Relaxed point defects in DyRhO3 (Pnma)

Each is one defect in a periodic cell, named by the atoms that it adds and removes. Nearby atoms may have rearranged, and its site needn't be the most stable one. Unless it was free, the lattice is the bulk crystal's, which may come from another functional.

One Dy vacancy (Dy15O48Rh16, charge -3), loosely relaxed in r2SCAN:
79
Lattice="0 0 10.4219 -5.7567 -7.5664 5.2109 5.7567 -7.5664 5.2109" pbc="T T T"
Rh -2.858 -3.782 2.618
Dy -0.457 -1.753 2.762
O 1.05 -3.353 3.475
O -1.71 -3.187 4.219
O -0.397 -5.676 4.502
Rh -5.739 -7.568 5.228
Rh -0.014 -3.787 5.186
Dy -2.48 -5.675 5.453
Dy 3.484 -5.676 5.491
O 0.296 -1.909 5.913
O -3.864 -7.31 5.994
O 1.786 -7.089 6.106
O 1.788 -4.26 6.105
O 4.675 -7.167 6.91
O -1.111 -7.11 6.877
O -1.11 -4.239 6.876
O -2.599 -9.487 7.123
O 3.181 -9.475 7.119
Dy 0.463 -5.675 7.625
Rh -2.93 -7.551 7.79
Rh 2.88 -7.577 7.793
Dy -0.512 -9.463 7.974
Dy -0.512 -1.888 7.974
O -3.089 -5.676 8.456
O 2.563 -5.676 8.452
O 1.098 -10.873 8.719
O 1.064 -8.019 8.721
O 1.064 -3.334 8.721
O -4.553 -8.15 8.863
O -1.781 -10.896 9.496
O -1.804 -8.033 9.502
O 3.957 -7.961 9.525
O -1.803 -3.318 9.501
O -0.249 -13.242 9.728
O -0.293 -5.675 9.702
Dy -3.358 -9.507 10.268
Dy 2.391 -9.446 10.258
Rh 0.018 -11.348 10.44
Rh -0.016 -7.556 10.422
Rh -5.725 -7.539 10.43
Rh -0.017 -3.795 10.422
Dy -2.434 -5.675 10.5
Dy 3.406 -5.676 10.509
O 0.285 -9.437 11.112
O 0.285 -1.913 11.112
O 1.893 -11.605 11.204
O 1.783 -7.08 11.331
O 1.783 -4.271 11.33
O -3.964 -7.077 11.377
O -1.081 -11.751 12.121
O -1.115 -7.053 12.081
O 4.667 -7.097 12.132
O -1.114 -4.296 12.082
O -2.575 -9.443 12.33
O 3.158 -9.431 12.335
Dy 0.479 -5.675 12.88
Rh 2.827 -11.366 13.001
Rh -2.877 -11.342 13.004
Rh -2.858 -7.57 13.039
Rh 2.865 -7.538 13.035
Rh 2.865 -3.813 13.035
Dy -0.456 -9.599 13.184
O -3.166 -5.676 13.765
O 2.578 -5.675 13.806
O -4.658 -8.046 13.93
O 1.05 -7.999 13.898
O 1.204 -10.769 14.073
O -1.71 -8.166 14.64
O -1.8 -10.959 14.736
O 3.974 -8.021 14.709
O -0.277 -13.242 15.011
Dy -3.365 -9.472 15.469
Dy 2.398 -9.413 15.479
Rh 0.032 -11.38 15.641
Rh -0.015 -7.565 15.608
O 0.296 -9.443 16.335
O 1.794 -11.838 16.588
O -1.089 -11.82 17.341
Dy 0.498 -13.242 18.071

One Dy vacancy (Dy15O48Rh16, charge -2, atomic moments summing to 1 μB), loosely relaxed in r2SCAN:
79
Lattice="0 0 10.4219 -5.7567 -7.5664 5.2109 5.7567 -7.5664 5.2109" pbc="T T T"
Rh -2.86 -3.781 2.617
Dy -0.459 -1.76 2.755
O 1.055 -3.356 3.479
O -1.714 -3.19 4.217
O -0.383 -5.676 4.515
Rh -5.737 -7.568 5.235
Rh -0.017 -3.78 5.184
Dy -2.479 -5.675 5.43
Dy 3.482 -5.675 5.49
O 0.285 -1.889 5.893
O -3.867 -7.305 6.006
O 1.786 -7.097 6.104
O 1.787 -4.252 6.103
O 4.676 -7.165 6.912
O -1.119 -7.113 6.874
O -1.118 -4.238 6.874
O -2.607 -9.463 7.146
O 3.18 -9.475 7.122
Dy 0.47 -5.675 7.618
Rh 2.881 -7.577 7.792
Rh -2.935 -7.527 7.797
Dy -0.5 -9.462 7.975
Dy -0.5 -1.89 7.976
O -3.146 -5.675 8.448
O 2.566 -5.676 8.448
O 1.104 -10.872 8.728
O 1.066 -8.015 8.718
O 1.065 -3.338 8.719
O -4.552 -8.15 8.87
O -1.771 -10.894 9.493
O -1.807 -8.025 9.497
O 3.956 -7.949 9.526
O -1.807 -3.327 9.497
O -0.241 -13.242 9.744
O -0.305 -5.676 9.69
Dy -3.347 -9.512 10.273
Dy 2.393 -9.442 10.263
Rh 0.02 -11.349 10.446
Rh -0.018 -7.554 10.416
Rh -0.018 -3.797 10.416
Dy -2.421 -5.675 10.533
Dy 3.381 -5.676 10.504
O 0.285 -9.434 11.109
O 0.286 -1.916 11.109
O 1.89 -11.611 11.216
O 1.781 -7.082 11.332
O 1.781 -4.27 11.332
O -3.967 -7.076 11.375
O -1.08 -11.752 12.123
O -1.117 -7.051 12.076
O 4.676 -7.108 12.125
O -1.117 -4.299 12.077
O -2.577 -9.443 12.333
O 3.151 -9.455 12.357
Dy 0.478 -5.675 12.881
Rh 2.822 -11.39 13.007
Rh -2.876 -11.342 13.003
Rh -2.859 -7.571 13.038
Rh 2.871 -7.544 13.033
Rh 2.87 -3.807 13.033
Dy -0.459 -9.592 13.177
O -3.164 -5.676 13.756
O 2.594 -5.675 13.786
O -4.652 -8.047 13.939
O 1.055 -7.996 13.9
O 1.204 -10.769 14.08
O -1.714 -8.163 14.639
O -1.801 -10.971 14.737
O 3.985 -8.023 14.705
O -0.254 -13.242 15.007
Dy -3.364 -9.475 15.474
Dy 2.409 -9.407 15.483
Rh 0.031 -15.089 15.631
Rh 0.03 -11.396 15.631
Rh -0.016 -7.571 15.607
O 0.286 -9.463 16.315
O 1.79 -11.84 16.586
O -1.08 -11.809 17.336
Dy 0.498 -13.241 18.091

One Rh vacancy (Dy16O48Rh15, charge -3), loosely relaxed in r2SCAN:
79
Lattice="0 0 10.4219 -5.7567 -7.5664 5.2109 5.7567 -7.5664 5.2109" pbc="T T T"
Dy -0.479 -1.811 2.565
O 1.076 -3.277 3.505
O -1.756 -3.243 4.254
O -0.299 -5.665 4.518
Rh -0.003 -3.762 5.213
Rh 0.001 -0.001 5.21
Dy 3.511 -5.875 5.371
Dy -2.418 -5.724 5.358
O 0.275 -1.888 5.985
O 1.827 -4.286 6.097
O -3.857 -7.193 6.181
O 1.776 -7.137 6.163
O -1.159 -4.346 6.824
O -1.046 -7.148 6.933
O 4.576 -7.204 6.976
O -2.589 -9.465 7.103
O 3.112 -9.451 7.16
Dy 0.492 -5.643 7.608
Rh -2.827 -7.576 7.847
Rh -2.878 -3.784 7.815
Rh 2.879 -3.784 7.815
Rh 2.84 -7.56 7.894
Dy -0.494 -9.477 7.979
Dy -0.478 -1.693 8.169
O -3.204 -5.676 8.5
O 2.541 -5.657 8.552
O -4.679 -8.014 8.703
O 1.079 -3.286 8.708
O 1.102 -10.882 8.754
O 1.059 -8.084 8.761
O -1.76 -10.823 9.476
O -1.776 -3.298 9.492
O -1.783 -8.067 9.566
O 3.921 -7.96 9.59
O -0.333 -5.719 9.644
O -0.191 -13.19 9.886
Dy -3.4 -9.469 10.258
Dy 2.401 -9.446 10.281
Rh 0.002 -7.567 10.421
Rh 0.009 -3.829 10.389
Rh -0.007 -11.304 10.453
Dy -2.399 -5.691 10.561
Dy 3.401 -5.667 10.584
O 0.192 -1.944 10.956
O 0.336 -9.416 11.199
O 1.778 -11.838 11.347
O -3.921 -7.174 11.254
O 1.783 -7.067 11.28
O 1.763 -4.312 11.365
O -1.077 -11.85 12.133
O -1.056 -7.054 12.083
O 4.681 -7.122 12.139
O -1.101 -4.255 12.086
O -2.539 -9.478 12.29
O 3.206 -9.459 12.342
Dy 0.48 -13.441 12.673
Rh -2.837 -7.575 12.948
Dy 0.496 -5.657 12.863
Rh 2.83 -7.56 12.997
Rh -2.878 -3.784 13.025
Rh 2.879 -3.784 13.026
Dy -0.49 -9.491 13.235
O -3.11 -5.684 13.682
O 2.591 -5.67 13.74
O 1.05 -7.99 13.912
O -4.573 -7.931 13.867
O 1.16 -10.79 14.017
O -1.825 -10.849 14.743
O -1.776 -7.998 14.682
O 3.859 -7.943 14.663
O -0.274 -13.248 14.858
Dy 2.42 -9.413 15.483
Dy -3.509 -9.262 15.472
Rh 0.004 -11.373 15.629
Rh 0.001 -7.568 15.632
O 0.301 -9.471 16.324
O 1.759 -11.89 16.585
O -1.075 -11.859 17.337
Dy 0.48 -13.324 18.277

One interstitial O atom (Dy16O49Rh16, charge -2), loosely relaxed in r2SCAN:
81
Lattice="0 0 10.4219 -5.7567 -7.5664 5.2109 5.7567 -7.5664 5.2109" pbc="T T T"
Rh 2.813 -3.756 2.638
Dy -0.493 -1.879 2.726
O 0.988 -3.355 3.53
O -1.772 -3.268 3.813
O -0.247 -5.66 4.695
Rh -0.011 -7.576 5.234
Dy -2.473 -5.697 5.235
Dy 3.365 -5.732 5.374
Rh 0.135 -3.83 5.556
O 2.081 -4.058 5.951
O -1.931 -3.742 5.975
O 0.368 -1.853 6.03
O -3.979 -7.147 6.105
O 1.784 -7.121 6.142
O -1.187 -7.06 6.857
O 4.666 -7.141 6.907
O 3.15 -9.427 6.99
O -2.596 -9.455 7.18
O -0.21 -4.053 7.441
Rh -2.908 -7.56 7.821
Rh 2.885 -7.604 7.825
Dy 0.512 -5.94 7.76
Dy -0.476 -9.491 7.982
Dy -0.464 -1.941 8.051
O -3.188 -5.648 8.416
O 2.614 -5.677 8.521
O 1.055 -10.951 8.66
O 1.122 -8.099 8.772
O -4.689 -8.028 8.761
O 1.348 -3.047 8.979
O -1.744 -10.757 9.405
O -1.833 -3.368 9.442
O 3.931 -8.072 9.545
O -1.786 -7.977 9.512
O -0.348 -13.234 9.676
O -0.263 -5.691 9.781
Dy -3.376 -9.458 10.24
Dy 2.544 -9.692 10.279
Rh -0.06 -11.356 10.388
Rh 0.013 -3.749 10.378
Rh 0.031 -7.591 10.469
Rh 5.715 -7.577 10.452
Dy -2.403 -5.688 10.486
Dy 3.279 -5.639 10.627
O 0.357 -9.494 11.114
O 0.276 -1.869 11.077
O -3.97 -7.117 11.291
O 1.558 -11.967 11.376
O 1.699 -4.256 11.415
O 1.685 -6.98 11.468
O -1.184 -4.296 11.935
O -1.119 -11.849 12.078
O -1.063 -7.125 12.141
O 4.567 -7.018 12.077
O -2.553 -9.443 12.313
O 3.128 -9.358 12.405
Dy 0.429 -13.266 12.91
Rh 2.766 -11.312 12.896
Rh -2.873 -11.313 13.029
Rh -2.892 -7.552 12.974
Dy 0.394 -5.549 12.963
Rh 2.825 -7.516 13.067
Dy -0.488 -9.451 13.165
O -3.16 -5.637 13.586
O 2.514 -5.632 13.771
O -4.738 -7.874 13.858
O 0.993 -10.945 13.957
O 1.088 -8.068 14.002
O -1.834 -10.819 14.736
O -1.779 -7.965 14.675
O 3.937 -8.027 14.735
O -0.393 -13.27 14.943
Dy 2.353 -9.524 15.385
Dy -3.314 -9.321 15.546
Rh -0.09 -11.37 15.618
Rh 5.731 -7.552 15.605
O 0.267 -9.499 16.313
O 1.676 -11.916 16.397
O -1.167 -11.804 17.34
Dy 0.454 -13.23 18.025
Rh 2.805 -11.322 18.014

One interstitial O atom (Dy16O49Rh16, charge -1, atomic moments summing to 1 μB), loosely relaxed in r2SCAN:
81
Lattice="0 0 10.4219 -5.7567 -7.5664 5.2109 5.7567 -7.5664 5.2109" pbc="T T T"
Rh 2.827 -3.759 2.635
Dy -0.438 -1.81 2.669
O 1.027 -3.324 3.533
O -1.641 -3.156 3.835
O -0.304 -5.662 4.652
Rh -0.015 -7.571 5.232
Dy -2.524 -5.794 5.267
Dy 3.357 -5.706 5.359
Rh 0.016 -3.8 5.457
O -2.045 -3.782 5.914
O 1.964 -4.088 5.979
O 0.322 -1.855 5.991
O -3.992 -7.219 6.122
O 1.785 -7.114 6.13
O -1.172 -7.061 6.87
O 4.66 -7.147 6.896
O 3.167 -9.436 7.014
O -2.586 -9.458 7.183
O -0.297 -4.027 7.32
Dy 0.527 -5.906 7.736
Rh -2.895 -7.567 7.834
Rh 2.882 -7.597 7.816
Dy -0.469 -9.506 8.005
Dy -0.47 -1.904 8.05
O -3.191 -5.655 8.427
O 2.615 -5.678 8.512
O 1.11 -10.924 8.716
O 1.109 -8.069 8.749
O -4.678 -7.999 8.776
O 1.307 -3.087 8.932
O -1.763 -10.795 9.444
O -1.824 -3.351 9.42
O -1.788 -7.994 9.521
O 3.923 -7.996 9.551
O -0.339 -13.234 9.689
O -0.278 -5.702 9.752
Dy -3.381 -9.462 10.25
Dy 2.546 -9.608 10.259
Rh -0.042 -11.363 10.41
Rh 0.002 -3.772 10.361
Rh 0.025 -7.594 10.456
Rh 5.718 -7.563 10.464
Dy -2.407 -5.693 10.499
Dy 3.293 -5.641 10.621
O 0.271 -1.889 11.028
O 0.374 -9.493 11.111
O -3.975 -7.105 11.316
O 1.509 -12.042 11.443
O 1.701 -6.998 11.436
O 1.713 -4.246 11.394
O -1.174 -4.321 11.936
O -1.127 -11.851 12.085
O -1.06 -7.143 12.139
O 4.582 -7.025 12.096
O -2.562 -9.453 12.316
O 3.136 -9.374 12.392
Dy 0.406 -13.295 12.947
Rh 2.767 -11.333 12.888
Dy 0.405 -5.584 12.937
Rh -2.886 -11.326 13.017
Rh -2.883 -7.562 12.986
Rh 2.826 -7.523 13.054
Dy -0.477 -9.462 13.157
O -3.149 -5.644 13.613
O 2.517 -5.637 13.755
O -4.723 -7.883 13.868
O 1.038 -10.912 13.987
O 1.078 -8.052 13.989
O -1.818 -10.865 14.723
O -1.78 -8.004 14.685
O 3.93 -8.004 14.73
O -0.358 -13.242 14.992
Dy 2.364 -9.499 15.4
Dy -3.315 -9.384 15.535
Rh -0.055 -11.349 15.647
Rh 5.726 -7.555 15.596
O 0.279 -9.471 16.333
O 1.72 -11.863 16.476
O -1.137 -11.787 17.357
Dy 0.468 -13.23 18.043
Rh 2.869 -11.323 18.092

One interstitial Dy atom (Dy17O48Rh16, charge +3), loosely relaxed in r2SCAN:
81
Lattice="0 0 10.4219 -5.7567 -7.5664 5.2109 5.7567 -7.5664 5.2109" pbc="T T T"
Dy -0.431 -1.905 2.616
O 1.132 -3.294 3.532
O -1.793 -3.297 4.261
O -0.297 -5.64 4.533
Rh -0.014 -7.527 5.204
Rh 0.122 -3.803 5.206
Dy -2.438 -5.611 5.312
Dy 3.375 -5.693 5.369
O 0.467 -1.899 6.041
O 1.76 -7.06 6.12
O 1.832 -4.264 6.12
O -3.985 -6.982 6.166
O -1.177 -6.967 6.813
O 4.696 -7.127 6.97
O -1.001 -3.972 6.989
O -2.676 -9.469 7.083
O 3.155 -9.47 7.093
Dy 0.47 -5.64 7.635
Dy -0.636 -9.474 7.805
Rh -2.891 -7.553 7.791
Rh 2.859 -7.564 7.755
Rh -2.886 -3.859 7.924
O 0.95 -10.993 8.546
O 0.951 -7.948 8.544
O -3.18 -5.74 8.518
O 2.589 -5.693 8.459
Dy -0.364 -1.91 8.542
O -4.627 -8.068 8.729
O 1.202 -3.387 8.835
O -1.763 -10.893 9.446
O -1.757 -8.046 9.439
O 3.973 -8.078 9.458
O -0.272 -13.226 9.727
Dy 1.926 -9.469 9.696
O -0.268 -5.711 9.729
O -1.815 -3.471 9.667
Dy -3.259 -9.463 10.26
Rh -0.019 -11.362 10.386
Rh -5.631 -7.561 10.406
Rh -0.016 -7.576 10.384
Rh 0.032 -15.045 10.479
Dy 3.323 -5.759 10.528
Rh 0.034 -3.892 10.485
Dy -2.379 -5.673 10.577
O 0.327 -1.901 10.983
O 0.245 -9.47 11.072
Dy 4.153 -9.46 11.182
O 1.868 -11.628 11.297
O 1.884 -7.337 11.282
O -3.913 -7.119 11.314
O 1.763 -4.408 11.392
O -1.072 -11.809 12.069
O -1.075 -7.124 12.062
O 4.745 -7.378 12.181
O -1.058 -4.238 12.188
O -2.54 -9.471 12.36
Dy 0.481 -13.198 12.882
Dy 0.473 -5.743 12.892
Rh -2.843 -11.368 13.014
O 3.181 -9.467 13.039
Rh -2.843 -7.572 13.008
Rh 2.861 -3.818 13.006
Rh 2.868 -7.509 13.133
Dy -0.451 -9.472 13.177
O -3.169 -5.681 13.665
O 2.571 -5.629 13.733
O 1.066 -7.963 13.949
O 1.069 -10.972 13.952
O -4.566 -7.98 14.031
O -1.751 -10.915 14.68
O -1.752 -8.014 14.676
O -0.298 -13.291 14.946
O 3.941 -7.896 14.874
Dy -3.266 -9.46 15.431
Dy 2.366 -9.464 15.433
Rh -0.013 -11.408 15.625
O 0.26 -9.468 16.235
O 1.757 -11.885 16.546
O -1.177 -11.964 17.24
Dy 0.468 -13.3 18.057
Rh 2.857 -11.377 18.179

One interstitial Dy atom (Dy17O48Rh16, charge +2, atomic moments summing to 1 μB), loosely relaxed in r2SCAN:
81
Lattice="0 0 10.4219 -5.7567 -7.5664 5.2109 5.7567 -7.5664 5.2109" pbc="T T T"
Dy -0.44 -1.9 2.631
O 1.137 -3.292 3.506
O -1.811 -3.291 4.25
O -0.299 -5.636 4.528
Rh -0.024 -7.525 5.209
Rh 0.132 -3.799 5.204
Dy -2.428 -5.587 5.32
Dy 3.38 -5.701 5.375
O 0.472 -1.898 6.048
O 1.75 -7.045 6.11
O 1.862 -4.251 6.125
O -3.974 -6.965 6.163
O -1.171 -6.94 6.821
O 4.691 -7.127 6.973
O -1.009 -3.965 6.983
O -2.663 -9.471 7.066
O 3.143 -9.47 7.084
Dy 0.478 -5.62 7.626
Dy -0.637 -9.474 7.808
Rh -2.882 -7.552 7.78
Rh 2.843 -7.566 7.754
Rh -2.89 -3.859 7.932
O 0.94 -10.99 8.546
O 0.938 -7.952 8.541
O -3.18 -5.744 8.526
O 2.588 -5.693 8.468
Dy -0.372 -1.905 8.543
O -4.617 -8.073 8.701
O 1.2 -3.386 8.826
O -1.768 -10.89 9.441
O -1.763 -8.051 9.435
O 3.948 -8.078 9.449
O -0.271 -13.231 9.72
Dy 1.925 -9.467 9.708
O -0.269 -5.707 9.72
O -1.81 -3.463 9.673
Dy -3.268 -9.462 10.252
Rh -0.024 -11.365 10.381
Rh -5.621 -7.564 10.407
Rh -0.021 -7.574 10.377
Rh 0.038 -15.048 10.485
Dy 3.332 -5.788 10.536
Rh 0.039 -3.89 10.488
Dy -2.376 -5.669 10.583
O 0.334 -1.903 10.998
O 0.23 -9.47 11.07
Dy 4.157 -9.456 11.172
O 1.865 -11.607 11.288
O 1.877 -7.355 11.273
O -3.882 -7.127 11.328
O 1.773 -4.423 11.387
O -1.062 -11.816 12.073
O -1.062 -7.12 12.067
O 4.736 -7.387 12.18
O -1.062 -4.241 12.189
O -2.535 -9.47 12.353
Dy 0.485 -13.209 12.889
Dy 0.479 -5.736 12.898
Rh -2.83 -11.369 13.018
O 3.177 -9.466 13.033
Rh -2.827 -7.569 13.014
Rh 2.868 -3.82 12.997
Rh 2.863 -7.507 13.143
Dy -0.453 -9.471 13.181
O -3.167 -5.68 13.676
O 2.572 -5.626 13.743
O 1.053 -10.969 13.962
O -4.563 -7.98 14.026
O 1.045 -7.968 13.961
O -1.753 -10.909 14.694
O -1.753 -8.025 14.694
O -0.299 -13.296 14.942
O 3.949 -7.904 14.882
Dy -3.27 -9.462 15.426
Dy 2.357 -9.462 15.423
Rh -0.022 -11.411 15.63
O 0.261 -9.468 16.244
O 1.748 -11.897 16.539
O -1.173 -11.989 17.245
Dy 0.476 -13.323 18.047
Rh 2.845 -11.373 18.178

One interstitial Rh atom (Dy16O48Rh17, charge +3), loosely relaxed in r2SCAN:
81
Lattice="0 0 10.4219 -5.7567 -7.5664 5.2109 5.7567 -7.5664 5.2109" pbc="T T T"
Rh -2.811 -3.757 2.629
Dy -0.389 -1.745 2.64
O 1.142 -3.27 3.477
O -1.468 -3.1 4.062
O -0.234 -5.722 4.499
Rh 0.092 -3.803 5.127
Rh -2.868 -3.772 5.22
Dy -2.327 -6.28 5.277
Dy 3.361 -5.666 5.335
O 0.281 -1.921 5.878
O 1.814 -7.108 6.106
O 1.801 -4.268 6.143
O -4 -7.31 6.155
O -1.384 -4.378 6.545
O 4.657 -7.162 6.878
O -1.025 -7.239 6.967
O 3.21 -9.452 7.136
O -2.543 -9.439 7.146
Dy 0.461 -5.673 7.627
Rh -2.846 -11.316 7.814
Rh 2.867 -7.544 7.791
Rh 2.854 -3.805 7.834
Rh -2.86 -7.576 7.858
Dy -0.482 -1.805 7.943
Dy -0.457 -9.444 8.02
O -3.204 -5.67 8.516
O 2.548 -5.681 8.501
O 0.978 -3.405 8.621
O 1.033 -7.886 8.686
O -4.651 -7.96 8.77
O 1.401 -10.739 9.119
O -1.777 -3.274 9.378
O -1.796 -10.856 9.51
O -1.805 -8.018 9.538
O 4.003 -7.809 9.495
O -0.379 -5.659 9.671
O -0.274 -13.199 9.769
Dy -3.353 -9.452 10.316
Rh -0.063 -3.792 10.339
Dy 2.33 -8.838 10.377
Rh -0.076 -7.497 10.426
Rh -0.083 -11.317 10.521
Rh -5.737 -7.558 10.461
Dy -2.446 -5.72 10.598
Dy 3.391 -5.542 10.571
O 0.235 -1.911 10.986
O 0.238 -9.397 11.153
O 1.775 -4.131 11.29
O -3.951 -7.171 11.373
O 1.716 -6.933 11.379
O 1.484 -12.019 11.584
O -1.174 -4.292 11.989
O -1.108 -7.084 12.118
O 4.64 -7.079 12.109
O -1.139 -11.858 12.165
O -2.568 -9.5 12.367
O 3.134 -9.419 12.399
Dy 0.46 -5.599 12.851
Dy 0.397 -13.376 13.002
Rh 2.815 -11.364 13.027
Rh -2.851 -7.619 13.021
Rh 2.856 -7.501 13.049
Dy -0.454 -9.514 13.222
O -3.13 -5.702 13.676
O 2.575 -5.619 13.704
O -4.646 -8.03 13.948
O 1.113 -8.033 13.954
O 1.18 -10.825 14.083
O -1.714 -8.182 14.694
O 3.963 -7.956 14.689
O -1.763 -10.983 14.777
O -0.228 -13.209 15.08
Dy -3.383 -9.578 15.499
Dy 2.453 -9.395 15.474
Rh 0.08 -7.621 15.646
Rh 5.743 -7.562 15.605
Rh 0.069 -11.327 15.732
O 0.384 -9.461 16.399
O 1.778 -11.851 16.701
O -0.97 -11.714 17.45
Dy 0.486 -13.323 18.126

One interstitial Rh atom (Dy16O48Rh17, charge +2, atomic moments summing to 1 μB), loosely relaxed in r2SCAN:
81
Lattice="0 0 10.4219 -5.7567 -7.5664 5.2109 5.7567 -7.5664 5.2109" pbc="T T T"
Dy -0.402 -1.752 2.644
O 1.142 -3.263 3.483
O -1.485 -3.111 4.029
O -0.238 -5.725 4.494
Rh 0.074 -3.801 5.127
Rh -2.872 -3.776 5.22
Dy -2.327 -6.254 5.276
Dy 3.369 -5.663 5.341
O 0.272 -1.92 5.883
O 1.81 -7.101 6.105
O 1.798 -4.272 6.132
O -3.995 -7.303 6.152
O -1.382 -4.381 6.576
O 4.66 -7.155 6.88
O -1.027 -7.234 6.965
O -2.533 -9.443 7.141
O 3.213 -9.434 7.1
Dy 0.453 -5.662 7.62
Rh -2.841 -11.317 7.823
Rh 2.865 -7.539 7.79
Rh 2.848 -3.803 7.826
Rh -2.859 -7.581 7.859
Dy -0.498 -1.817 7.949
Dy -0.447 -9.458 8.029
O -3.208 -5.687 8.549
O 2.539 -5.677 8.508
O 0.983 -3.394 8.611
O 1.034 -7.886 8.684
O -4.654 -7.966 8.768
O 1.395 -10.737 9.08
O -1.761 -3.259 9.419
O -1.794 -10.852 9.519
O -1.801 -8.024 9.541
O 4 -7.815 9.497
O -0.372 -5.657 9.667
O -0.266 -13.2 9.765
Dy -3.362 -9.455 10.308
Rh -0.041 -3.792 10.34
Dy 2.332 -8.862 10.374
Rh -0.069 -7.496 10.424
Rh -0.066 -11.318 10.521
Rh -5.74 -7.558 10.462
Dy -2.434 -5.71 10.611
Dy 3.389 -5.545 10.571
O 0.247 -1.909 10.996
O 0.243 -9.394 11.155
O 1.793 -4.139 11.297
O -3.949 -7.171 11.368
O 1.722 -6.94 11.379
O 1.495 -12.008 11.619
O -1.137 -4.287 11.986
O -1.102 -7.085 12.119
O 4.648 -7.079 12.118
O -1.137 -11.86 12.163
O -2.568 -9.5 12.355
O 3.118 -9.427 12.415
Dy 0.469 -5.597 12.853
Dy 0.408 -13.368 13.002
Rh -2.852 -7.617 13.018
Rh -2.801 -3.748 12.986
Rh 2.807 -11.372 13.088
Rh 2.858 -7.503 13.052
Dy -0.463 -9.521 13.219
O -3.112 -5.693 13.657
O 2.575 -5.62 13.716
O -4.648 -8.033 13.945
O 1.107 -8.034 13.952
O 1.143 -10.832 14.085
O -1.718 -8.177 14.693
O 3.959 -7.953 14.698
O -1.784 -10.977 14.772
O -0.24 -13.21 15.072
Dy -3.381 -9.574 15.499
Dy 2.44 -9.407 15.46
Rh 0.075 -7.622 15.647
Rh 5.746 -7.562 15.607
Rh 0.048 -11.327 15.731
O 0.377 -9.462 16.403
O 1.765 -11.864 16.657
O -0.975 -11.724 17.462
Dy 0.503 -13.308 18.122

O in place of one Dy atom (Dy15O49Rh16, charge -1, atomic moments summing to 1.9 μB), loosely relaxed in r2SCAN:
80
Lattice="0 0 10.4219 -5.7567 -7.5664 5.2109 5.7567 -7.5664 5.2109" pbc="T T T"
Rh -2.871 -3.781 2.609
Dy -0.463 -1.795 2.731
O 1.043 -3.392 3.463
O -1.722 -3.196 4.215
O -0.39 -5.674 4.52
Rh -5.736 -7.566 5.23
Rh -0.025 -3.782 5.185
Dy -2.482 -5.674 5.427
Dy 3.457 -5.674 5.459
O 0.286 -1.895 5.913
O -3.879 -7.301 6.022
O 1.779 -7.101 6.097
O 1.78 -4.247 6.097
O 4.63 -7.174 6.866
O -1.123 -7.109 6.876
O -1.121 -4.238 6.877
O -2.603 -9.46 7.146
O 3.169 -9.479 7.118
Dy 0.472 -5.674 7.624
Rh 2.871 -7.583 7.781
Rh -2.93 -7.536 7.798
Dy -0.494 -9.456 7.991
Dy -0.495 -1.892 7.991
O -3.103 -5.674 8.447
O 2.589 -5.675 8.454
O 1.098 -10.881 8.727
O 1.063 -8.006 8.714
O 1.064 -3.342 8.714
O -4.541 -8.21 8.861
O -1.762 -10.913 9.474
O -1.81 -8.039 9.491
O 3.952 -7.943 9.514
O -1.809 -3.311 9.492
O -0.311 -5.674 9.69
O -0.231 -13.241 9.762
Dy -3.342 -9.545 10.269
Dy 2.4 -9.439 10.258
Rh 0.023 -11.35 10.442
Rh -5.726 -7.591 10.405
Rh -0.025 -7.552 10.404
Rh -0.024 -3.797 10.404
Dy 3.34 -5.674 10.533
Dy -2.416 -5.674 10.566
O 0.283 -9.435 11.089
O 0.284 -1.914 11.087
O 1.879 -11.614 11.233
O 1.773 -7.074 11.32
O 1.773 -4.274 11.32
O -3.992 -7.07 11.372
O -1.127 -11.746 12.075
O -1.122 -7.058 12.072
O 4.655 -7.068 12.069
O -1.122 -4.288 12.072
O -2.587 -9.437 12.329
O 3.154 -9.455 12.356
Dy 0.466 -5.673 12.892
Rh 2.827 -11.379 13.008
Rh -2.886 -11.333 12.993
Rh -2.871 -7.568 13.03
Rh 2.87 -7.539 13.015
Rh 2.871 -3.809 13.016
Dy -0.463 -9.553 13.155
O 0.261 -13.24 13.568
O -3.163 -5.674 13.752
O 2.6 -5.674 13.754
O -4.658 -8.034 13.937
O 1.042 -7.957 13.885
O 1.215 -10.705 14.071
O -1.722 -8.152 14.637
O -1.804 -10.973 14.725
O 3.993 -8.002 14.684
O -0.106 -13.24 14.877
Dy -3.356 -9.476 15.47
Dy 2.414 -9.37 15.48
Rh 0.032 -11.324 15.616
Rh -0.025 -7.566 15.607
O 0.286 -9.453 16.336
O 1.765 -11.844 16.584
O -1.101 -11.846 17.28
Dy 0.492 -13.24 18.105
